Relaxed structures: amorphous Si53Mg33Y14 oxynitride with 36% N

A learned potential made each cell by melting and quenching, and set its density. DFT then relaxed only the atoms.

A cell of the glass (Mg11N17O29Si18Y5), relaxed in r2SCAN:
80
Lattice="9.9343 0 0 0 9.9343 0 0 0 9.9343" pbc="T T T"
Si 3.524 3.746 0.081
N 3.167 2.057 0.327
Si 1.408 8.68 0.297
Mg 3.516 6.526 0.638
O 5.001 0.113 0.693
Mg 7.802 3.89 0.662
N 7.319 8.337 0.754
N 0.037 7.835 0.949
Y 0.666 1.654 1.094
Si 3.645 0.81 1.42
O 3.935 4.652 1.372
O 5.069 7.294 1.546
Si 5.829 8.75 1.45
N 2.398 9.551 1.64
Si 8.682 8.654 1.711
N 9.049 0.321 2.181
O 2.163 6.838 2.24
O 8.412 5.175 2.254
Mg 6.893 6.591 2.339
O 7.367 2.971 2.437
O 4.082 1.503 2.834
Si 2.339 8.361 2.94
Mg 7.186 1.114 3.067
N 5.998 9.291 3.076
Y 0.178 6.397 3.208
O 8.357 7.802 3.186
O 0.906 1.629 3.487
Si 7.701 4.195 3.463
Y 3.526 5.455 3.48
Si 0.023 0.245 3.647
O 1.568 4.762 3.937
N 0.994 8.786 3.939
N 6.488 5.271 4.041
N 3.575 7.823 3.971
Si 4.969 8.676 4.253
Si 4.49 1.63 4.427
O 6.067 1.993 4.625
O 8.777 3.811 4.649
O 8.753 0.454 4.804
O 3.435 2.686 5.093
Y 1.104 3.066 5.054
N 4.297 0.082 5.19
O 5.875 7.545 5.253
Si 5.761 5.857 5.448
Y 8.062 8.372 5.501
O 4.279 5.273 5.636
O 9.415 6.517 5.555
Mg 2.355 8.802 5.62
Mg 7.492 1.562 5.986
Mg 8.426 4.824 6.457
N 2.072 7.074 6.744
O 6.542 9.845 6.682
O 1.372 0.242 6.781
Mg 3.767 3.674 6.805
Si 4.926 9.909 6.786
O 6.478 5.536 6.942
Si 0.426 6.8 6.977
O 7.911 3.086 7.17
O 4.149 8.606 7.336
O 1.742 3.232 7.371
N 9.406 8.191 7.537
O 4.371 1.242 7.648
O 8.891 0.92 7.716
Si 0.172 9.732 7.837
N 9.898 5.415 7.887
Si 3.194 7.414 7.967
Mg 2.411 1.257 8.22
Si 8.459 2.313 8.492
Si 0.859 4.134 8.534
Si 5.686 5.274 8.502
O 4.473 6.396 8.524
N 4.74 3.832 8.735
Mg 5.384 1.817 9.225
Mg 8.554 7.175 9.332
N 0.899 0.15 9.358
N 9.694 3.093 9.408
N 2.506 7.76 9.422
O 6.953 5.435 9.509
O 7.253 2.167 9.564
O 2.103 4.504 9.573

A cell of the glass (Mg11N16O29Si18Y4), relaxed in r2SCAN:
78
Lattice="9.8353 0 0 0 9.8353 0 0 0 9.8353" pbc="T T T"
Mg 2.925 6.493 0.077
Si 7.497 8.697 0.066
O 0.148 2.702 0.518
O 9.092 9.221 0.516
O 4.193 0.369 0.656
N 2.834 2.686 0.731
Si 2.674 0.987 0.806
Si 4.796 8.636 0.771
O 7.311 2.671 0.89
O 1.444 5.069 0.929
Si 1.407 3.47 1.224
Y 9.579 6.4 1.162
N 6.405 9.023 1.289
Mg 4.468 3.984 1.722
N 3.79 7.589 1.728
N 1.872 0.477 2.241
N 6.05 5.726 2.244
Mg 9.753 9.541 2.397
Mg 7.325 2.301 2.72
Si 4.593 6.488 2.807
O 5.395 2.469 2.888
N 1.061 3.171 2.934
O 0.597 7.74 2.897
O 8.701 5.101 2.967
Mg 2.439 8.433 3.077
O 3.64 5.218 3.233
O 8.177 0.517 3.318
Mg 6.686 8.923 3.288
Si 7.218 5.901 3.438
Si 1.645 1.61 3.48
O 7.859 7.394 3.61
Si 9.62 3.958 3.791
O 5.031 7.528 4.02
Si 4.765 1.69 4.117
O 3.15 1.962 4.125
O 5.17 0.108 4.207
N 8.454 2.918 4.371
Mg 9.559 7.312 4.593
N 0.662 0.924 4.684
Si 8.814 1.252 4.719
O 0.68 4.922 4.825
O 6.885 5.454 5.011
O 2.936 8.684 5.043
Y 2.989 4.165 5.3
Si 4.57 8.681 5.298
O 5.215 2.378 5.541
N 7.872 0.915 6.033
O 4.544 5.206 6.118
Si 5.87 6.062 6.24
N 5.649 7.762 6.35
Y 7.337 3.21 6.532
Si 0.49 5.285 6.469
O 9.675 6.776 6.471
Y 1.899 0.356 6.582
N 4.488 0.025 6.861
N 2.886 2.363 6.944
Si 4.437 1.745 6.956
O 9.137 4.373 7.007
O 1.945 5.079 7.072
Si 8.325 0.585 7.61
O 6.613 5.528 7.597
N 9.795 9.555 7.73
Si 5.491 8.734 7.771
O 5.291 2.446 8.146
Mg 8.43 5.981 8.056
N 8.155 2.12 8.384
N 6.989 9.491 8.433
Mg 3.42 3.594 8.637
N 4.836 7.865 9.082
Si 0.555 9.06 9.202
O 1.834 0.24 9.423
Mg 6.321 1.475 9.492
Mg 5.925 5.986 9.548
O 1.08 7.548 9.538
O 8.554 4.733 9.646
O 7.827 7.126 9.621
Si 8.539 3.101 9.701
O 4.254 4.979 9.788

A cell of the glass (Mg12N17O30Si18Y5), relaxed in r2SCAN:
82
Lattice="9.9992 0 0 0 9.9992 0 0 0 9.9992" pbc="T T T"
Si 9.473 1.832 0.009
O 0.947 2.465 0.32
Si 6.721 3.06 0.273
Mg 4.32 5.131 0.348
N 8.448 3.196 0.352
Mg 7.765 6.014 0.445
O 9.056 0.495 0.843
O 3.439 3.356 0.816
Y 1.17 4.649 0.829
Mg 9.322 8.576 0.908
Si 4.907 0.574 1.013
N 6.202 1.649 0.966
N 6.225 4.6 0.951
N 5.468 8.868 1.05
Mg 2.329 7.754 1.387
O 2.827 5.883 1.518
N 7.856 7.399 2.003
Mg 7.697 1.015 2.273
O 9.693 5.388 2.316
Si 6.284 7.948 2.327
O 4.114 1.213 2.42
Si 3.593 2.815 2.365
Mg 8.66 3.753 2.508
N 0.456 7.951 2.508
Si 5.956 4.876 2.609
O 5.415 6.497 2.748
O 2.041 2.92 2.94
Si 9.189 6.872 2.989
O 1.423 0.441 3.125
N 4.669 3.899 3.267
O 2.903 8.266 3.267
N 9.325 2.126 3.467
O 7.28 4.676 3.482
Si 1.418 8.891 3.534
O 6.335 9.002 3.55
Si 0.99 1.874 3.786
Y 3.221 6.105 3.946
O 6.848 1.617 4.033
Mg 5.141 0.557 4.265
N 8.888 6.889 4.713
Si 8.261 1.822 4.821
Si 4.663 3.575 5.056
O 0.917 8.748 5.095
Mg 7.488 8.665 5.145
N 3.067 4.203 5.331
Mg 7.667 4.981 5.383
N 1.306 1.87 5.454
N 4.255 1.971 5.498
O 1.501 6.244 5.464
O 8.547 0.362 5.565
Si 0.286 7.268 5.655
O 8.329 3.055 5.889
O 4.086 6.97 5.862
O 5.183 9.474 5.937
Si 2.699 2.637 6
N 5.79 4.367 6.013
O 6.626 7.497 6.519
Si 5.071 8.001 6.621
Y 0.449 0.267 6.818
Y 2.985 5.434 7.121
N 9.949 7.657 7.289
O 2.561 0.088 7.523
Y 4.955 0.975 7.541
O 2.802 2.934 7.644
Si 6.038 4.518 7.651
Mg 8.389 3.128 7.819
O 7.617 5.068 7.772
Mg 8 7.051 7.822
N 4.475 8.284 8.276
O 9.464 1.569 8.384
O 4.798 5.204 8.45
O 6.306 3.049 8.55
O 6.543 9.864 8.602
Si 0.728 7.157 8.748
O 1.461 5.651 8.76
Si 3.054 9.203 8.801
O 6.82 7.291 9.346
Si 5.881 8.586 9.332
Mg 2.608 2.124 9.406
N 1.777 8.303 9.487
N 3.777 0.509 9.727
O 9.463 6.884 9.759

A cell of the glass (Mg11N17O29Si18Y5), relaxed in r2SCAN:
80
Lattice="9.9343 0 0 0 9.9343 0 0 0 9.9343" pbc="T T T"
O 7.594 8.607 0.009
Mg 2.572 0.757 0.208
N 5.588 6.895 0.293
N 0.27 1.189 0.393
O 3.666 4.954 0.35
O 3.429 2.439 0.551
Si 9.673 2.757 0.676
O 6.218 4.414 0.852
N 8.509 6.285 0.934
Si 5.025 5.495 1.109
N 0.319 8.62 1.165
O 3.867 9.552 1.247
N 0.865 3.79 1.375
N 6.412 0.768 1.568
Mg 2.431 8.158 1.636
O 8.328 2.785 1.726
Si 0.331 0.275 1.878
Si 9.666 7.185 1.85
Mg 7.747 4.719 2.183
N 1.173 6.299 2.152
Mg 7.519 8.823 2.237
Si 5.055 0.005 2.326
Si 7.538 1.549 2.573
O 8.781 0.41 2.676
Y 2.899 2.542 2.728
N 4.602 5.75 2.728
N 1.667 0.684 2.759
Si 0.76 4.716 2.771
N 5.747 8.511 3.022
O 8.753 7.504 3.261
N 4.414 1.028 3.539
Si 4.736 7.328 3.539
O 3.178 7.932 3.516
N 9.305 4.885 3.729
O 1.954 4.296 3.877
O 6.756 4.753 3.873
Mg 2.24 6.315 4.137
N 7.084 1.942 4.166
Si 5.204 4.912 4.195
Mg 2.795 9.819 4.272
Si 9.205 6.427 4.47
Si 5.4 1.884 4.654
N 4.534 3.448 4.792
Mg 8.022 3.685 4.915
N 4.92 6.443 5.045
O 0.652 7.077 4.974
O 2.56 1.233 5.759
O 8.259 6.3 5.804
O 5.476 1.042 6.09
Y 2.529 3.617 6.214
O 2.624 5.903 6.252
O 3.317 8.38 6.269
Mg 7.298 0.393 6.41
Si 3.96 6.867 6.365
Mg 1.365 7.704 6.651
N 0.495 2.352 6.929
O 8.012 3.607 6.882
Si 1.478 0.99 6.981
O 0.694 9.51 6.985
Mg 4.067 0.146 7.118
O 7.977 8.582 7.097
Si 8.415 7.053 7.239
Si 8.964 2.535 7.732
O 4.633 6.669 7.814
O 9.916 6.972 7.959
O 2.554 0.849 8.223
N 7.927 1.255 8.208
O 4.718 3.367 8.294
O 7.435 6.295 8.368
O 2.217 4.032 8.493
Y 6.713 4.036 8.592
O 4.98 9.144 8.646
Y 9.412 9.46 8.891
Si 4.459 7.672 9.136
O 9.109 3.481 9.196
Si 3.523 3.58 9.356
Mg 6.454 0.294 9.5
O 2.891 7.489 9.635
Y 1.286 5.637 9.71
Si 7.297 7.005 9.913

A cell of the glass (Mg11N17O31Si19Y5), relaxed in r2SCAN:
83
Lattice="10.0633 0 0 0 10.0633 0 0 0 10.0633" pbc="T T T"
Mg 7.645 4.994 0.173
Si 5.036 6.941 0.369
Si 7.709 1.703 0.513
O 3.362 3.494 0.617
N 8.856 0.517 0.688
Mg 2.993 1.538 0.993
Si 2.052 6.643 1.203
N 6.283 7.663 1.17
O 3.674 6.758 1.25
O 1.764 0.201 1.398
O 4.557 0.713 1.811
N 1.042 7.881 1.825
Si 2.783 4.017 2.042
N 1.606 5.215 1.991
N 7.224 2.253 2.087
O 8.207 4.863 2.068
Mg 5.212 2.468 2.557
O 2.539 2.58 2.748
Si 1.586 9.278 2.659
O 4.304 4.416 2.766
Y 9.775 6.317 2.838
Si 6.497 7.668 2.823
Y 8.489 0.101 2.915
Si 7.987 3.493 2.951
O 8.11 7.88 3.17
Si 4.52 0.012 3.262
O 9.487 3.079 3.54
N 3.101 9.063 3.534
O 5.876 9.118 3.515
O 0.498 10.021 3.665
N 5.902 6.467 3.868
Si 4.606 5.432 4.026
O 7.116 3.782 4.315
N 4.75 1.277 4.421
O 3.198 6.23 4.384
Mg 2.789 1.984 4.572
Si 2.862 7.833 4.762
Si 10.041 3.731 4.947
O 7.884 0.572 4.975
N 9.558 5.384 4.966
N 1.168 7.764 4.982
O 4.71 4.456 5.346
Mg 5.818 2.762 5.42
N 1.624 3.54 5.362
Y 7.273 5.744 5.464
Mg 0.761 9.698 5.691
Si 0.241 6.677 5.868
O 3.833 8.12 6.032
Y 5.708 9.737 5.957
Mg 2.787 5.042 6.13
N 9.496 2.631 6.291
O 8.826 7.434 6.298
N 2.123 1.108 6.437
Si 8.392 1.248 6.375
Si 1.182 2.504 6.667
N 6.836 1.742 6.942
N 9.324 0.026 7.177
N 1.116 6.188 7.21
O 6.564 5.249 7.417
Si 8.595 8.601 7.487
O 6.993 8.707 7.64
O 4.504 0.159 7.688
Si 2.896 0.377 7.82
O 3.749 5.253 7.896
Mg 3.051 7.378 7.938
O 1.264 3.261 8.101
O 2.066 9.078 8.135
Si 5.283 4.911 8.3
O 5.148 3.239 8.406
Mg 9.43 3.609 8.381
Si 6.519 2.279 8.499
Si 0.355 6.447 8.685
O 9.494 7.884 8.728
Mg 3.056 3.311 8.847
O 2.682 1.324 9.128
O 4.605 7.738 9.1
Mg 5.755 9.315 9.133
O 9.36 5.369 9.245
N 7.781 3.03 9.408
O 1.672 6.687 9.64
O 6.33 1.089 9.665
O 5.63 5.44 9.841
Y 0.549 9.66 9.791

A cell of the glass (Mg12N17O30Si18Y5), relaxed in r2SCAN:
82
Lattice="9.9992 0 0 0 9.9992 0 0 0 9.9992" pbc="T T T"
Si 1.181 4.126 0.102
O 5.243 3.426 0.276
O 8.745 7.735 0.25
O 9.879 4.975 0.722
Mg 4.304 5.095 0.827
Mg 6.187 7.989 0.809
N 0.982 2.55 0.878
O 7.779 2.949 1.167
N 7.445 9.577 1.433
Si 6.223 3.044 1.546
Mg 1.583 8.833 1.485
Si 8.525 8.292 1.816
O 5.518 1.545 1.951
O 2.876 0.175 2.157
Y 3.061 2.321 2.191
O 7.553 7.027 2.385
Si 6.261 0.153 2.473
O 5.102 8.82 2.535
O 3.514 4.668 2.602
Y 8.59 4.833 2.556
N 9.865 8.84 2.694
N 6.127 4.23 2.758
N 2.4 7.806 3.215
Si 3.517 9.095 3.212
Mg 9.875 1.441 3.313
O 0.319 6.143 3.362
Mg 2.341 5.784 3.725
Si 0.683 7.726 3.738
O 1.55 2.386 3.817
O 8.678 3.003 3.776
Si 4.755 4.375 3.76
O 6.644 0.391 3.986
Mg 6.357 7.061 3.971
N 4.031 2.931 4.446
O 3.831 9.793 4.619
N 4.845 5.829 4.711
Si 2.407 3.073 5.068
Mg 5.207 1.318 5.211
O 7.752 7.636 5.185
O 9.14 1.022 5.254
Si 8.327 2.499 5.288
O 2.046 4.66 5.356
N 0.497 7.98 5.394
Mg 7.58 9.665 5.515
O 6.821 2.374 5.831
Si 9.053 7.602 6.159
Mg 3.927 8.766 6.238
Mg 0.525 9.913 6.281
N 9.108 3.582 6.381
Si 5.058 5.687 6.395
O 5.886 9.512 6.417
N 1.836 2.271 6.539
O 6.658 5.165 6.535
Si 8.15 4.82 7.118
O 8.824 8.932 7.135
O 4.283 4.452 7.172
O 8.947 6.259 7.158
N 4.317 7.002 7.265
N 2.302 9.602 7.335
N 4.518 1.365 7.361
Si 0.378 2.908 7.382
Si 2.87 1.225 7.54
Y 2.298 5.487 7.496
Si 5.693 0.193 7.897
Y 5.811 3.141 8.052
O 1.107 7.261 8.348
O 6.903 1.18 8.434
N 9.83 1.651 8.442
N 0.675 4.202 8.449
O 7.766 4.379 8.626
Si 1.821 8.688 8.701
Si 4.585 7.622 8.86
N 5.64 8.933 9.015
O 2.583 1.68 9.09
Mg 9.584 6.306 9.195
Y 8.458 9.763 9.154
O 3.135 8.128 9.544
Si 1.07 1.341 9.633
Mg 8.873 3.173 9.654
N 0.882 9.646 9.804
O 2.585 4.893 9.998
O 5.164 6.565 9.976
